Relaxed crystal structures

MnCO3 (P6322), relaxed in r2SCAN+U:
{"group": "P6_322", "cell": {"a": 4.729, "c": 5.463}, "sites": [["Mn", "2c", "1/3", "2/3", 0.25], ["C", "2a", 0, 0, 0], ["O", "6g", 0.2721, 0, 0]]}

MnSO4 (Pmn21), relaxed in r2SCAN+U:
{"group": "Pmn2_1", "cell": {"a": 6.22, "b": 4.739, "c": 4.711}, "sites": [["Mn", "2a", 0, 0.599, 0], ["S", "2a", 0, 0.167, 0.552], ["O", "2a", 0, 0.1969, 0.2419], ["O", "2a", 0, 0.8695, 0.6333], ["O", "4b", 0.1898, 0.3157, 0.6783]]}

MnSO4 (Pnma), relaxed in r2SCAN+U:
{"group": "Pnma", "cell": {"a": 9.965, "b": 6.132, "c": 4.981}, "sites": [["Mn", "4c", 0.2853, 0.25, 0.9162], ["S", "4c", 0.0938, 0.25, 0.3629], ["O", "4c", 0.1196, 0.25, 0.6526], ["O", "4c", 0.4491, 0.25, 0.1873], ["O", "8d", 0.1591, 0.0579, 0.23]]}

MnSO4 (Pmn21), relaxed in HSE06:
{"group": "Pmn2_1", "cell": {"a": 6.198, "b": 4.783, "c": 4.749}, "sites": [["Mn", "2a", 0, 0.5958, 0], ["S", "2a", 0, 0.172, 0.5596], ["O", "2a", 0, 0.2002, 0.2536], ["O", "2a", 0, 0.8802, 0.6451], ["O", "4b", 0.1899, 0.3205, 0.6826]]}

MnCO3 (R32), relaxed in r2SCAN+U:
{"group": "R32", "cell": {"a": 4.71, "c": 8.259}, "sites": [["Mn", "3a", 0, 0, 0], ["C", "3b", 0, 0, 0.5], ["O", "9e", 0.2729, 0, 0.5]]}

MnCO3 (R3), relaxed in r2SCAN+U:
{"group": "R3", "cell": {"a": 4.748, "c": 64.376}, "sites": [["Mn", "3a", 0, 0, 0.0214], ["Mn", "3a", 0, 0, 0.3972], ["Mn", "3a", 0, 0, 0.7722], ["Mn", "3a", 0, 0, 0.1472], ["Mn", "3a", 0, 0, 0.5222], ["Mn", "3a", 0, 0, 0.8972], ["Mn", "3a", 0, 0, 0.2721], ["Mn", "3a", 0, 0, 0.6464], ["C", "3a", 0, 0, 0.7093], ["C", "3a", 0, 0, 0.0852], ["C", "3a", 0, 0, 0.4592], ["C", "3a", 0, 0, 0.8352], ["C", "3a", 0, 0, 0.2092], ["C", "3a", 0, 0, 0.5852], ["C", "3a", 0, 0, 0.9593], ["C", "3a", 0, 0, 0.3334], ["O", "9b", 0.2709, 0, 0.7093], ["O", "9b", 0.2685, -0.0046, 0.0852], ["O", "9b", 0.7314, 0.0042, 0.4592], ["O", "9b", 0.7272, -0.0041, 0.8352], ["O", "9b", 0.2729, 0.0042, 0.2092], ["O", "9b", 0.2684, -0.0047, 0.5852], ["O", "9b", 0.7294, 0.0001, 0.9593], ["O", "9b", 0.2733, 0.0052, 0.3334]]}

MnSO4 (Pmn21), relaxed in r2SCAN+U:
{"group": "Pmn2_1", "cell": {"a": 6.157, "b": 14.718, "c": 4.87}, "sites": [["Mn", "2a", 0, 0.0258, 0], ["S", "2a", 0, 0.8931, 0.5516], ["O", "2a", 0, 0.9104, 0.2552], ["O", "2a", 0, 0.7951, 0.6021], ["O", "4b", 0.1913, 0.9375, 0.6864], ["Mn", "2a", 0, 0.3686, 0.3293], ["S", "2a", 0, 0.2338, 0.7723], ["O", "2a", 0, 0.2523, 0.0674], ["O", "2a", 0, 0.1358, 0.7222], ["O", "4b", 0.1918, 0.2773, 0.6351], ["Mn", "2a", 0, 0.6862, 0.3153], ["S", "2a", 0, 0.5533, 0.7639], ["O", "2a", 0, 0.5623, 0.0645], ["O", "2a", 0, 0.4579, 0.6819], ["O", "4b", 0.1912, 0.6019, 0.6425]]}

MnCO3 (R3), relaxed in HSE06:
{"group": "R3", "cell": {"a": 4.74, "c": 64.694}, "sites": [["Mn", "3a", 0, 0, 0.0214], ["Mn", "3a", 0, 0, 0.3972], ["Mn", "3a", 0, 0, 0.7722], ["Mn", "3a", 0, 0, 0.1472], ["Mn", "3a", 0, 0, 0.5222], ["Mn", "3a", 0, 0, 0.8971], ["Mn", "3a", 0, 0, 0.2721], ["Mn", "3a", 0, 0, 0.6464], ["C", "3a", 0, 0, 0.7093], ["C", "3a", 0, 0, 0.0851], ["C", "3a", 0, 0, 0.4592], ["C", "3a", 0, 0, 0.8351], ["C", "3a", 0, 0, 0.2092], ["C", "3a", 0, 0, 0.5851], ["C", "3a", 0, 0, 0.9593], ["C", "3a", 0, 0, 0.3334], ["O", "9b", 0.2701, 0.0001, 0.7093], ["O", "9b", 0.2678, -0.0042, 0.0851], ["O", "9b", 0.732, 0.0038, 0.4592], ["O", "9b", 0.7281, -0.0039, 0.8351], ["O", "9b", 0.2718, 0.0038, 0.2092], ["O", "9b", 0.2678, -0.0043, 0.5851], ["O", "9b", 0.7302, 0, 0.9593], ["O", "9b", 0.2723, 0.0047, 0.3334]]}
